Relaxed structures from a DFT study of an O vacancy near the interface of Al2O3 on GaN(0001)

They can include metastable forms and reference structures, such as a clean host or a free molecule. Learned potentials proposed many of the starting structures, and made any amorphous part.

A periodic cell (Al104Ga150H8N150O157, charge +2), relaxed in HSE06:
569
Lattice="11.037 11.47 0 -11.92 11.47 0 -0.3313 -0.3754 23.6772" pbc="T T T"
N 2.53 4.008 0.05
N -3.616 5.496 0.05
N 0.785 10.086 0.041
N 0.36 21.572 0.04
N -3.169 13.938 0.13
N 8.301 13.932 0.121
N 2.083 15.474 0.075
N -0.959 16.265 0.13
N -4.045 16.983 0.06
N 0.34 1.695 0.201
N -0.522 4.782 0.168
N 4.752 6.279 0.201
N -4.522 8.559 0.154
N 6.969 8.563 0.161
N -7.573 9.375 0.189
N 3.905 9.369 0.2
N 6.098 11.644 0.236
N -5.378 11.653 0.241
N -0.108 13.16 0.199
N 4.305 17.74 0.166
N 1.683 7.064 0.264
N -1.439 7.83 0.287
N -2.328 10.892 0.283
N 9.164 10.902 0.279
N 1.247 18.539 0.255
N -1.863 19.315 0.292
Ga -8.929 10.64 0.744
Ga 2.539 10.629 0.742
Ga -6.752 12.964 0.68
Ga 4.712 12.951 0.667
Ga -9.758 13.676 0.699
Ga 1.714 13.665 0.7
Ga -4.55 15.223 0.688
Ga 6.908 15.208 0.68
Ga 3.867 15.942 0.745
Ga -1.004 3.001 0.792
Ga 4.31 4.478 0.754
Ga 1.24 5.243 0.809
Ga -1.907 6.01 0.819
Ga -4.927 6.754 0.769
Ga 3.479 7.583 0.835
Ga 0.335 8.356 0.836
Ga -5.809 9.837 0.828
Ga 5.67 9.832 0.833
Ga -0.518 11.339 0.799
Ga -1.436 14.489 0.78
Ga 0.789 16.719 0.802
Ga -2.331 17.487 0.81
Ga -5.354 18.231 0.787
Ga 3.042 19.05 0.819
Ga -0.089 19.837 0.833
Ga -0.948 22.814 0.803
Ga -2.797 9.087 0.883
Ga 8.693 9.093 0.881
Ga -3.616 12.21 0.856
Ga 7.858 12.201 0.852
N 2.116 2.208 2.673
N -0.975 2.97 2.736
N 4.307 4.493 2.718
N -4.948 6.787 2.731
N 6.534 6.791 2.745
N -8.932 10.629 2.709
N 2.536 10.621 2.711
N -0.525 11.374 2.744
N -6.73 12.919 2.67
N 4.742 12.912 2.659
N 1.67 13.674 2.671
N -1.415 14.449 2.73
N -4.52 15.206 2.687
N 6.953 15.199 2.676
N 3.865 15.962 2.709
N 0.79 16.737 2.744
N -0.962 22.848 2.744
N 1.234 5.263 2.752
N -1.866 6.017 2.766
N 3.434 7.563 2.771
N 0.352 8.328 2.776
N -2.754 9.09 2.81
N 8.727 9.094 2.805
N -5.827 9.859 2.765
N 5.649 9.855 2.768
N -3.63 12.167 2.783
N 7.847 12.163 2.778
N -2.302 17.492 2.76
N 2.999 19.036 2.755
N -0.081 19.805 2.768
Ga -8.483 12.411 3.342
Ga 2.989 12.409 3.333
Ga -6.276 14.692 3.336
Ga 5.195 14.685 3.325
Ga 0.36 1.698 3.362
Ga 2.555 3.976 3.367
Ga -0.533 4.749 3.386
Ga -3.642 5.498 3.359
Ga 4.766 6.275 3.362
Ga 1.672 7.044 3.401
Ga -1.42 7.805 3.397
Ga -4.524 8.567 3.401
Ga 6.962 8.572 3.406
Ga -7.605 9.358 3.368
Ga 3.869 9.358 3.37
Ga 0.793 10.11 3.403
Ga -2.301 10.886 3.393
Ga 9.183 10.885 3.393
Ga -5.409 11.658 3.367
Ga 6.065 11.656 3.361
Ga -0.087 13.171 3.355
Ga -3.189 13.959 3.375
Ga 8.283 13.954 3.37
Ga 2.107 15.447 3.357
Ga -0.973 16.225 3.39
Ga -4.073 16.975 3.366
Ga 4.321 17.743 3.354
Ga 1.235 18.516 3.391
Ga -1.856 19.279 3.388
Ga 0.36 21.584 3.397
N 0.353 1.69 5.323
N 2.546 3.978 5.328
N -0.532 4.742 5.342
N -3.63 5.511 5.312
N 4.76 6.285 5.321
N -4.513 8.58 5.347
N 6.97 8.583 5.349
N -7.605 9.348 5.321
N 3.867 9.347 5.324
N -2.298 10.878 5.344
N 9.189 10.876 5.34
N -5.398 11.647 5.32
N 6.074 11.647 5.311
N -8.49 12.404 5.306
N 2.98 12.405 5.293
N -0.095 13.163 5.314
N -3.179 13.938 5.335
N 8.298 13.937 5.325
N -6.274 14.696 5.303
N 5.199 14.69 5.287
N 2.097 15.449 5.318
N -0.976 16.218 5.346
N -4.068 16.986 5.321
N 4.32 17.753 5.311
N 1.227 18.507 5.341
N -1.853 19.275 5.34
N 0.349 21.57 5.342
N 1.663 7.034 5.36
N -1.413 7.802 5.358
N 0.782 10.097 5.359
Ga 4.318 4.498 5.934
Ga -4.949 6.787 5.947
Ga 5.636 9.863 5.949
Ga 7.848 12.144 5.944
Ga -6.725 12.916 5.942
Ga 4.743 12.914 5.934
Ga 6.959 15.201 5.942
Ga 3.871 15.963 5.92
Ga 2.994 19.029 5.947
Ga -0.084 -0.092 5.979
Ga 2.11 2.196 5.973
Ga -0.972 2.957 5.972
Ga 1.225 5.245 5.984
Ga -1.869 6.008 5.956
Ga 6.533 6.793 5.952
Ga 3.436 7.56 5.952
Ga 0.348 8.311 5.995
Ga -2.739 9.091 5.96
Ga 8.75 9.087 5.968
Ga -5.842 9.864 5.955
Ga -8.927 10.619 5.959
Ga 2.554 10.63 5.954
Ga -0.536 11.391 5.974
Ga -3.631 12.15 5.96
Ga 1.661 13.668 5.967
Ga -1.409 14.433 5.978
Ga -4.509 15.209 5.954
Ga 0.785 16.727 5.985
Ga -2.305 17.494 5.966
Ga -0.093 19.785 5.98
N 2.106 2.19 7.944
N -0.965 2.948 7.939
N -4.074 3.73 7.893
N 4.312 4.509 7.888
N -1.87 5.997 7.915
N -4.934 6.8 7.897
N 6.538 6.81 7.902
N -8.048 7.559 7.901
N 3.425 7.559 7.916
N -2.722 9.088 7.917
N -5.841 9.871 7.911
N 5.626 9.867 7.898
N -8.933 10.609 7.908
N 2.548 10.63 7.903
N -11.989 11.362 7.938
N -0.53 11.383 7.934
N -3.626 12.133 7.921
N 7.852 12.127 7.893
N -6.729 12.917 7.895
N 4.73 12.913 7.881
N 1.649 13.662 7.932
N -1.402 14.42 7.944
N -4.504 15.21 7.911
N 3.865 15.97 7.867
N -2.311 17.491 7.921
N -0.09 19.773 7.936
N -3.153 20.552 7.92
N 1.217 5.23 7.966
N 0.356 8.295 7.996
N 0.772 16.724 7.961
Ga -2.755 2.437 8.514
Ga -6.709 6.282 8.483
Ga 4.777 6.296 8.504
Ga -1.455 7.769 8.532
Ga -4.504 8.6 8.513
Ga 6.981 8.614 8.508
Ga -7.608 9.343 8.532
Ga 3.862 9.357 8.533
Ga 0.803 10.129 8.537
Ga 6.07 11.662 8.522
Ga -8.479 12.375 8.541
Ga -3.18 13.919 8.534
Ga -6.28 14.703 8.498
Ga 5.184 14.692 8.491
Ga 2.121 15.441 8.536
Ga 0.343 1.659 8.594
Ga 2.577 3.966 8.558
Ga -0.57 4.734 8.59
Ga -3.638 5.507 8.552
Ga 1.701 6.993 8.559
Ga -10.677 10.071 8.59
Ga -2.288 10.872 8.573
Ga 9.194 10.872 8.556
Ga -5.403 11.66 8.552
Ga 2.983 12.404 8.573
Ga -0.096 13.142 8.629
Ga -1.017 16.217 8.579
Ga -4.073 17.003 8.556
Ga 1.237 18.517 8.572
Ga -1.849 19.257 8.583
N -2.765 2.435 10.446
N -6.686 6.293 10.41
N 4.774 6.324 10.438
N 6.99 8.672 10.442
N -6.285 14.725 10.438
N 5.172 14.705 10.42
N 2.61 3.955 10.539
N -3.649 5.509 10.521
N -1.43 7.737 10.525
N -4.476 8.639 10.452
N -7.605 9.343 10.479
N 3.835 9.362 10.476
N 0.812 10.069 10.516
N -2.265 10.866 10.527
N 9.223 10.885 10.503
N -5.43 11.699 10.521
N 6.047 11.706 10.457
N -8.481 12.356 10.497
N 2.95 12.394 10.532
N -3.182 13.917 10.476
N 2.141 15.435 10.499
N -4.11 17.015 10.525
N -1.841 19.229 10.544
N 0.34 1.63 10.597
N -0.609 4.724 10.576
N 1.685 6.949 10.644
N -10.646 10.009 10.555
N -0.106 13.094 10.64
N -1.055 16.212 10.559
N 1.259 18.491 10.562
Ga 0.349 8.272 10.789
Ga -4.107 3.695 11.032
Ga 5.627 9.929 11.043
Ga -4.514 15.197 11.027
Ga 0.774 16.681 11.003
Ga -1.043 2.902 11.103
Ga 4.387 4.561 11.082
Ga -4.955 6.837 11.06
Ga 6.514 6.889 11.081
Ga -7.98 7.554 11.081
Ga 3.487 7.589 11.12
Ga -2.713 9.102 11.113
Ga 8.779 9.116 11.082
Ga -5.834 9.888 11.055
Ga -6.765 12.986 11.111
Ga 4.717 12.961 11.133
Ga -9.782 13.621 11.087
Ga -1.452 14.398 11.147
Ga 3.919 16.004 11.057
Ga 1.188 5.107 11.165
Ga -8.909 10.583 11.19
Ga 2.549 10.62 11.208
Ga -11.979 11.248 11.239
Ga -3.633 12.138 11.17
Ga 7.829 12.125 11.155
Ga 1.675 13.679 11.214
Ga -1.937 5.988 11.286
Ga -0.527 11.264 11.298
Ga -2.387 17.503 11.275
Ga -0.091 19.708 11.257
H -3.589 12.084 12.711
H 7.823 12.051 12.693
O -4.838 7.295 12.837
O 6.57 7.454 12.837
O 5.309 10.089 12.846
O 0.641 16.51 12.836
O 1.038 4.365 12.882
O -7.573 7.436 12.883
O 3.86 7.571 12.924
O -2.381 8.919 12.943
O -6.08 9.884 12.884
O 4.41 13.239 12.943
O -7.169 13.54 12.916
O 6.826 14.815 12.851
O -4.604 14.863 12.857
O 4.255 16.15 12.918
O -2.827 20.475 12.918
O -1.179 2.709 13.022
O -9.934 13.35 12.97
O -7.12 16.302 12.952
O -0.622 22.153 13.024
O -0.289 10.622 13.092
O -8.813 10.792 13.093
O 2.505 10.83 13.09
O 1.387 13.944 13.056
O -1.549 14.475 13.088
O -2.9 17.649 13.138
O -2.312 6.148 13.154
O -0.189 19.352 13.185
Al 0.485 2.533 13.7
Al -3.313 7.613 13.71
Al 5.117 14.695 13.74
Al -6.245 14.881 13.749
Al -3.777 19.197 13.657
Al -6.141 8.251 13.795
Al 5.301 8.508 13.812
Al 0.039 15.076 13.789
Al -2.821 2.898 13.875
Al 4.118 6.157 13.926
Al 4.149 11.057 13.904
Al -3.217 14.402 13.904
Al 3.552 17.464 13.92
Al 0.385 17.854 13.944
Al -7.239 10.698 13.956
Al -8.55 13.544 14.113
Al -1.332 20.724 14.055
Al -1.115 9.363 14.237
Al -10.312 11.215 14.209
Al 1.091 11.051 14.327
Al 1.239 4.867 14.499
Al 2.31 13.839 14.586
O -3.332 12.824 14.746
O 0.276 1.039 14.795
O -4.543 8.579 14.843
O 7.003 8.696 14.842
O 8.133 12.824 14.769
O -0.745 16.713 14.823
O 1.967 17.655 14.778
Al -1.998 5.758 14.937
O 2.591 5.904 14.857
O -6.505 11.978 14.942
Al -2.589 17.253 14.919
O -6.382 6.756 15.036
O -7.166 9.306 15.007
O 4.295 9.556 14.95
O -7.753 14.905 14.997
O 3.64 14.987 15.011
O -2.493 4.061 15.114
O 5.102 6.984 15.078
O -1.872 7.721 15.112
O 5.059 12.018 15.073
O -2.252 19.144 15.103
O 1.296 3.219 15.179
O -0.235 5.417 15.169
O 0.56 9.477 15.179
O 9.479 10.338 15.214
O -8.963 12.214 15.24
O -0.078 12.176 15.188
O 2.564 12.177 15.223
O -5.237 14.477 15.206
O 6.205 14.49 15.222
O -2.957 15.532 15.181
O -2.207 10.331 15.265
Al 9.648 12.075 15.33
O 0.255 21.282 15.255
Al -1.849 12.033 15.383
O 0.831 14.577 15.371
O -3.905 5.992 15.64
Al -4.988 12.664 15.568
Al 6.548 12.689 15.637
O -4.411 17.456 15.654
Al 8.006 9.694 15.938
Al -3.679 9.67 15.953
Al -5.024 7.282 16.127
Al 6.537 7.405 16.129
Al -3.993 4.276 16.246
Al -4.465 15.734 16.292
Al 2.499 6.55 16.53
O -4.38 11.124 16.532
Al -7.537 12.321 16.532
Al 4.037 12.329 16.546
Al 1.936 17.95 16.533
Al 0.679 2.176 16.625
Al 4.119 9.232 16.627
O 7.255 11.121 16.564
Al -0.64 16.5 16.631
O -1.092 1.644 16.727
O 2.673 8.266 16.694
Al -7.447 9.119 16.695
Al 0.135 13.405 16.658
Al -7.63 15.386 16.725
Al 3.905 15.423 16.733
O -8.969 8.23 16.811
O -1.647 12.944 16.836
Al 0.897 8.825 16.866
O -2.214 17.312 16.94
Al 0.535 20.697 16.89
Al -0.167 5.345 16.964
O -1.814 5.967 17.041
O 0.809 6.814 17.04
Al -1.989 7.723 17.026
O 0.282 17.894 16.951
Al -2.271 19.101 17.023
O -3.63 8.33 17.108
O 8.004 8.319 17.067
O -5.869 12.934 17.168
O -6.215 7.986 17.348
O 5.712 12.947 17.254
O 3.352 13.841 17.319
O -6.039 15.985 17.337
O 3.182 5.203 17.442
O 5.363 8.126 17.359
O -7.541 10.738 17.438
O -8.166 13.846 17.391
O 5.49 16.013 17.359
O 2.795 16.685 17.416
O -1.135 20.407 17.431
O 0.289 3.737 17.508
O -0.819 8.951 17.452
O 3.998 10.781 17.493
O -0.496 15.001 17.525
O -2.932 3.881 17.738
O -3.442 15.32 17.776
Al -1.967 2.468 18.001
O -10.512 12.772 17.96
Al -2.388 13.958 18.042
Al 6.697 11.835 18.089
Al -4.853 11.889 18.07
O 1.022 12.806 18.095
O 1.509 9.753 18.427
O -9.916 9.888 18.491
Al -2.455 5.438 18.732
O 8.084 12.648 18.715
O -3.468 12.668 18.728
Al -2.859 16.861 18.695
Al 2.874 13.793 19.026
O -2.214 18.705 18.976
O -1.835 7.299 19.116
Al -6.427 7.669 19.083
Al 5.079 7.713 19.064
Al -8.44 13.853 19.147
Al -1.643 20.8 19.12
Al -1.255 9.296 19.168
O -5.625 10.829 19.242
Al 1.066 11.38 19.156
Al -10.397 11.497 19.163
Al 5.443 16.112 19.195
Al -5.997 16.154 19.16
O -0.707 5.067 19.273
Al -7.437 10.648 19.35
O 5.917 10.811 19.279
O -0.661 11.009 19.338
O 1.677 15.134 19.35
O -1.073 22.516 19.328
O -0.902 2.268 19.424
Al 0.352 3.528 19.37
Al 2.946 5.346 19.412
O 4.665 6.032 19.389
O -7.755 8.81 19.394
O 3.74 8.823 19.434
O 8.688 10.14 19.367
O -2.842 10.156 19.377
Al 4.098 10.658 19.381
Al -0.156 14.935 19.395
O -1.223 16.44 19.441
Al 2.474 16.783 19.379
O 4.2 17.473 19.438
O 2.202 3.651 19.459
O 1.68 6.644 19.521
O -1.398 13.67 19.511
O 1.237 18.119 19.468
O -8.549 12.096 19.572
O 2.933 12.055 19.592
O -3.956 5.205 19.717
Al 1.94 8.454 19.675
Al -2.097 11.969 19.672
Al 9.439 12.009 19.684
O 4.374 14.747 19.68
O -6.99 14.773 19.72
O -4.38 16.713 19.705
Al 1.482 19.925 19.651
Al -0.634 18.141 19.801
Al -0.207 6.716 19.863
O -5.008 8.132 19.939
Al -4.414 9.734 19.881
Al 7.124 9.701 19.884
O 6.498 8.116 19.954
O 0.112 8.514 20.12
O -0.333 19.979 20.066
O -10.346 11.224 21.137
O 1.139 11.16 21.119
O 0.516 3.69 21.286
O 3.084 5.159 21.318
O -7.531 10.624 21.303
O 3.978 10.627 21.332
O 6.302 13.587 21.345
O 0.083 15.1 21.31
O 2.598 16.596 21.301
O -2.614 12.107 21.415
O 8.894 12.133 21.405
O -5.169 13.561 21.386
O 2.042 8.648 21.493
O -9.452 8.671 21.467
O 2.952 13.75 21.525
O -8.484 13.767 21.499
O 5.357 16.247 21.548
O -1.137 17.799 21.547
O -2.505 3.871 21.585
O -0.745 6.285 21.555
O -4.273 9.779 21.649
O 7.258 9.773 21.649
Al 4.801 14.42 21.571
Al -6.624 14.452 21.62
O -2.957 15.347 21.595
O -6.093 16.28 21.584
Al -3.89 5.133 21.677
O -3.493 6.923 21.734
O -6.67 7.65 21.737
O -1.483 9.258 21.738
Al -8.764 11.934 21.685
Al 2.704 11.917 21.665
Al -4.305 16.626 21.672
O -3.887 18.411 21.735
O -1.877 20.752 21.741
Al 2.243 3.663 21.82
O 4.838 7.656 21.759
Al 0.471 9.59 21.772
Al 0.037 21.095 21.767
Al -4.868 8.083 21.892
Al 6.64 8.084 21.902
Al -3.555 13.617 21.922
Al 7.905 13.621 21.919
Al 1.784 15.109 21.863
Al -1.312 16.006 21.926
Al -0.88 4.517 21.992
Al 4.498 5.918 22.027
Al -7.831 9.013 22.015
Al 3.664 9.011 22.022
Al 4.025 17.368 21.98
Al -1.883 7.524 22.137
Al -2.734 10.483 22.138
Al 8.781 10.498 22.137
Al -2.277 19.013 22.144
H -0.018 1.296 22.86
H 1.362 6.721 22.924
H -5.667 11.249 22.899
H 5.804 11.232 22.895
H -0.468 12.764 22.857
H 0.91 18.19 22.914
N 2.643 11.982 23.646
N 4.814 14.334 23.65
N -8.82 11.999 23.65
N -6.652 14.351 23.667
